Relaxed structures from a DFT study of the Σ41 (540)[001] symmetric tilt grain boundary in fcc Cu

They can include metastable forms and reference structures, such as a clean host or a free molecule. Learned potentials proposed many of the starting structures, and made any amorphous part.

The cleaved cell (Cu178), relaxed in r2SCAN:
178
Lattice="7.1513 0 0 -1.7878 11.4477 0 0 0 38.1315" pbc="T T F"
Cu 0.894 8.943 6.834
Cu 4.47 8.937 6.828
Cu 0.893 6.457 7.042
Cu 4.47 6.457 7.044
Cu 4.469 3.95 7.228
Cu 0.895 3.95 7.228
Cu 0.892 1.406 7.467
Cu 4.471 1.406 7.468
Cu -0.897 10.339 7.786
Cu 2.685 10.338 7.788
Cu -0.894 7.833 8.07
Cu 2.681 7.834 8.071
Cu 2.681 5.318 8.272
Cu 6.258 5.317 8.271
Cu 2.682 2.791 8.456
Cu 6.257 2.794 8.454
Cu 2.681 0.277 8.754
Cu 6.258 0.279 8.767
Cu 0.893 9.248 9.233
Cu 4.47 9.243 9.228
Cu 0.893 6.729 9.49
Cu 4.47 6.729 9.493
Cu 0.895 4.203 9.659
Cu 4.468 4.203 9.658
Cu 0.891 1.672 9.887
Cu 4.472 1.673 9.888
Cu -0.898 10.627 10.297
Cu 2.686 10.627 10.296
Cu -0.892 8.125 10.627
Cu 2.68 8.125 10.628
Cu 2.682 5.605 10.815
Cu 6.257 5.606 10.815
Cu 2.682 3.072 10.986
Cu 6.257 3.076 10.98
Cu 2.682 0.555 11.29
Cu 6.257 0.554 11.328
Cu 4.469 9.507 11.748
Cu 0.894 9.521 11.757
Cu 0.895 7.014 12.002
Cu 4.468 7.014 12.007
Cu 0.897 4.483 12.142
Cu 4.467 4.482 12.142
Cu 0.884 1.943 12.353
Cu 4.479 1.942 12.355
Cu -0.907 10.885 12.827
Cu 2.694 10.885 12.827
Cu -0.886 8.409 13.177
Cu 2.674 8.408 13.179
Cu -0.893 5.896 13.321
Cu 2.681 5.891 13.326
Cu 2.682 3.347 13.462
Cu 6.257 3.358 13.452
Cu 2.681 0.816 13.735
Cu 6.258 0.808 13.854
Cu 0.894 9.818 14.349
Cu 4.47 9.773 14.317
Cu 0.894 7.3 14.54
Cu 4.469 7.296 14.545
Cu 0.887 4.769 14.626
Cu 4.476 4.77 14.627
Cu 0.869 2.213 14.793
Cu 4.495 2.213 14.794
Cu -0.929 11.151 15.416
Cu 2.717 11.151 15.417
Cu -0.889 6.164 15.841
Cu 2.676 6.167 15.846
Cu -0.871 8.691 15.761
Cu 2.659 8.691 15.763
Cu 2.682 3.641 15.901
Cu 6.257 3.603 15.918
Cu 2.681 1.112 16.074
Cu 6.258 1.057 16.419
Cu 4.471 10.021 16.932
Cu 0.887 4.986 17.124
Cu 4.477 4.98 17.122
Cu 4.47 7.525 17.098
Cu 0.893 7.572 17.106
Cu 0.893 10.208 17.057
Cu 0.915 2.425 17.187
Cu 4.448 2.422 17.188
Cu 0.514 0.047 18.355
Cu 4.847 0.044 18.351
Cu 2.681 1.081 18.358
Cu 2.681 3.743 18.358
Cu 6.258 3.696 18.357
Cu -0.888 6.302 18.355
Cu 2.676 6.302 18.355
Cu -0.896 8.898 18.358
Cu 2.684 8.896 18.356
Cu 0.915 2.425 19.531
Cu 4.448 2.422 19.532
Cu 0.887 4.985 19.613
Cu 4.477 4.979 19.612
Cu 0.893 7.568 19.642
Cu 4.47 7.524 19.653
Cu 0.894 10.202 19.688
Cu 4.469 10.025 19.803
Cu 6.257 1.058 20.302
Cu 2.681 1.115 20.644
Cu 2.682 3.642 20.819
Cu 6.257 3.606 20.801
Cu -0.889 6.167 20.88
Cu 2.676 6.168 20.876
Cu -0.872 8.695 20.966
Cu 2.659 8.694 20.963
Cu -0.927 11.154 21.312
Cu 2.714 11.154 21.311
Cu 0.868 2.218 21.923
Cu 4.495 2.218 21.924
Cu 0.887 4.77 22.103
Cu 4.476 4.773 22.1
Cu 0.894 7.3 22.198
Cu 4.469 7.296 22.195
Cu 0.894 9.817 22.383
Cu 4.469 9.774 22.414
Cu 6.257 0.808 22.862
Cu 2.681 0.816 22.981
Cu 2.683 3.348 23.259
Cu 6.256 3.361 23.269
Cu -0.894 5.898 23.404
Cu 2.681 5.892 23.399
Cu -0.886 8.408 23.559
Cu 2.674 8.407 23.554
Cu -0.906 10.884 23.906
Cu 2.693 10.883 23.907
Cu 0.883 1.945 24.36
Cu 4.48 1.943 24.363
Cu 0.898 4.483 24.588
Cu 4.466 4.484 24.586
Cu 0.895 7.013 24.742
Cu 4.469 7.013 24.737
Cu 0.894 9.517 24.98
Cu 4.469 9.504 24.987
Cu 2.681 0.551 25.417
Cu 6.258 0.55 25.382
Cu 2.684 3.071 25.728
Cu 6.255 3.076 25.735
Cu 2.682 5.61 25.911
Cu 6.257 5.606 25.908
Cu -0.892 8.125 26.115
Cu 2.68 8.125 26.11
Cu -0.897 10.618 26.447
Cu 2.685 10.618 26.448
Cu 0.891 1.68 26.833
Cu 4.472 1.67 26.846
Cu 0.896 4.201 27.08
Cu 4.467 4.202 27.08
Cu 0.89 6.726 27.265
Cu 4.474 6.725 27.264
Cu 0.888 9.238 27.527
Cu 4.475 9.235 27.528
Cu 2.669 0.287 27.897
Cu 6.27 0.288 27.888
Cu 2.684 2.8 28.206
Cu 6.255 2.801 28.21
Cu 2.683 5.328 28.411
Cu 6.256 5.325 28.406
Cu 2.682 7.84 28.618
Cu -0.893 7.854 28.638
Cu 2.683 10.355 28.944
Cu -0.895 10.343 29.015
Cu 0.894 1.397 29.365
Cu 4.469 1.397 29.385
Cu 0.895 3.917 29.614
Cu 4.468 3.913 29.62
Cu 0.898 6.44 29.815
Cu 4.466 6.438 29.815
Cu 0.869 8.952 30.069
Cu 4.495 8.952 30.069
Cu 2.674 0.004 30.359
Cu 6.264 0.004 30.356
Cu 2.673 2.539 30.634
Cu 6.266 2.536 30.634
Cu 2.681 5.069 30.848
Cu 6.258 5.055 30.845
Cu -0.894 7.534 31.049
Cu 2.682 7.577 31.061
Cu 2.682 10.037 31.303

The cleaved cell (Cu178), relaxed in r2SCAN:
178
Lattice="7.1513 0 0 -1.7878 11.4477 0 0 0 38.1315" pbc="T T F"
Cu 2.683 10.03 6.348
Cu 2.68 7.575 6.596
Cu 6.257 5.027 6.811
Cu 2.681 5.09 6.796
Cu 2.672 2.539 7.002
Cu 6.267 2.522 7.003
Cu 2.668 0.002 7.278
Cu 6.27 0 7.283
Cu 4.497 8.95 7.591
Cu 0.866 8.951 7.592
Cu 0.868 6.449 7.823
Cu 4.495 6.448 7.822
Cu 0.9 3.92 8.017
Cu 4.463 3.915 8.01
Cu 4.468 1.396 8.25
Cu 0.895 1.397 8.274
Cu -0.894 10.34 8.628
Cu 2.682 10.361 8.696
Cu -0.894 7.838 8.927
Cu 2.681 7.837 9.005
Cu 2.682 5.327 9.222
Cu 6.256 5.334 9.211
Cu 2.684 2.803 9.425
Cu 6.254 2.8 9.426
Cu 2.668 0.289 9.74
Cu 6.27 0.289 9.75
Cu 0.878 9.233 10.101
Cu 4.485 9.23 10.099
Cu 0.884 6.73 10.359
Cu 4.479 6.729 10.36
Cu 0.893 4.201 10.551
Cu 4.47 4.201 10.551
Cu 0.893 1.679 10.8
Cu 4.47 1.67 10.79
Cu -0.898 10.62 11.188
Cu 2.684 10.614 11.182
Cu -0.893 8.124 11.506
Cu 2.68 8.125 11.509
Cu 2.682 5.611 11.711
Cu 6.257 5.606 11.711
Cu 2.683 3.073 11.903
Cu 6.255 3.075 11.896
Cu 2.683 0.55 12.217
Cu 6.255 0.551 12.251
Cu 0.893 9.515 12.647
Cu 4.469 9.504 12.639
Cu 0.895 7.013 12.882
Cu 4.468 7.014 12.886
Cu 0.898 4.485 13.041
Cu 4.465 4.485 13.044
Cu 0.884 1.945 13.269
Cu 4.479 1.945 13.268
Cu -0.907 10.884 13.724
Cu 2.693 10.883 13.723
Cu -0.887 8.408 14.064
Cu 2.673 8.407 14.068
Cu -0.894 5.898 14.216
Cu 2.681 5.893 14.225
Cu 2.682 3.349 14.371
Cu 6.256 3.362 14.358
Cu 2.681 0.817 14.649
Cu 6.256 0.809 14.768
Cu 0.894 9.818 15.241
Cu 4.468 9.774 15.214
Cu 0.894 7.3 15.425
Cu 4.468 7.297 15.427
Cu 0.888 4.771 15.526
Cu 4.475 4.775 15.528
Cu 0.867 2.219 15.705
Cu 4.495 2.22 15.705
Cu -0.928 11.156 16.314
Cu 2.713 11.156 16.318
Cu -0.889 6.168 16.74
Cu 2.676 6.169 16.748
Cu -0.872 8.695 16.656
Cu 2.658 8.695 16.66
Cu 2.681 3.644 16.811
Cu 6.257 3.607 16.825
Cu 2.68 1.117 16.984
Cu 6.256 1.06 17.324
Cu 4.468 10.025 17.825
Cu 0.893 10.205 17.94
Cu 0.886 4.988 18.014
Cu 4.477 4.98 18.015
Cu 4.47 7.524 17.971
Cu 0.893 7.57 17.981
Cu 0.914 2.428 18.094
Cu 4.448 2.424 18.096
Cu 4.845 0.047 19.272
Cu 0.515 0.051 19.261
Cu 2.681 1.082 19.269
Cu 2.681 3.745 19.271
Cu 6.258 3.696 19.268
Cu -0.888 6.302 19.264
Cu 2.676 6.302 19.266
Cu -0.895 8.9 19.26
Cu 2.683 8.897 19.264
Cu 0.917 2.425 20.437
Cu 4.447 2.423 20.44
Cu 0.886 4.987 20.503
Cu 4.477 4.981 20.505
Cu 4.471 7.526 20.525
Cu 0.893 7.571 20.515
Cu 0.893 10.209 20.568
Cu 4.473 10.023 20.687
Cu 6.259 1.059 21.204
Cu 2.682 1.113 21.553
Cu 2.682 3.643 21.728
Cu 6.257 3.603 21.706
Cu -0.889 6.164 21.779
Cu 2.677 6.167 21.775
Cu -0.871 8.692 21.857
Cu 2.659 8.693 21.854
Cu -0.929 11.154 22.204
Cu 2.718 11.153 22.203
Cu 0.871 2.217 22.832
Cu 4.494 2.213 22.835
Cu 0.886 4.769 23.001
Cu 4.478 4.77 23
Cu 0.894 7.301 23.075
Cu 4.47 7.298 23.072
Cu 0.893 9.822 23.266
Cu 4.471 9.775 23.298
Cu 6.259 0.809 23.77
Cu 2.681 0.817 23.891
Cu 2.683 3.349 24.167
Cu 6.256 3.357 24.171
Cu -0.893 5.896 24.301
Cu 2.682 5.891 24.292
Cu -0.885 8.41 24.442
Cu 2.674 8.41 24.434
Cu -0.907 10.887 24.797
Cu 2.695 10.887 24.791
Cu 0.885 1.945 25.272
Cu 4.479 1.94 25.274
Cu 0.894 4.483 25.487
Cu 4.47 4.483 25.487
Cu 0.895 7.013 25.608
Cu 4.469 7.014 25.604
Cu 0.895 9.524 25.853
Cu 4.469 9.509 25.861
Cu 2.679 0.553 26.337
Cu 6.261 0.552 26.299
Cu 2.684 3.072 26.643
Cu 6.257 3.074 26.645
Cu 2.682 5.602 26.8
Cu 6.257 5.606 26.815
Cu -0.891 8.125 26.983
Cu 2.68 8.126 26.976
Cu -0.897 10.623 27.335
Cu 2.686 10.629 27.321
Cu 0.89 1.672 27.739
Cu 4.474 1.67 27.741
Cu 0.89 4.201 27.971
Cu 4.474 4.201 27.971
Cu 0.903 6.723 28.118
Cu 4.461 6.723 28.116
Cu 4.461 9.248 28.38
Cu 0.903 9.252 28.376
Cu 2.679 0.271 28.872
Cu 6.261 0.275 28.862
Cu 2.683 2.784 29.167
Cu 6.257 2.792 29.18
Cu 2.682 5.313 29.337
Cu 6.258 5.316 29.376
Cu -0.893 7.842 29.461
Cu 2.682 7.833 29.52
Cu 2.684 10.333 29.83
Cu -0.896 10.335 29.855
Cu 0.895 1.404 30.159
Cu 4.469 1.4 30.159
Cu 0.908 3.947 30.4
Cu 4.456 3.945 30.401
Cu 0.925 6.449 30.604
Cu 4.44 6.448 30.603
Cu 0.913 8.925 30.805
Cu 4.451 8.922 30.808
Cu -0.892 7.572 31.783
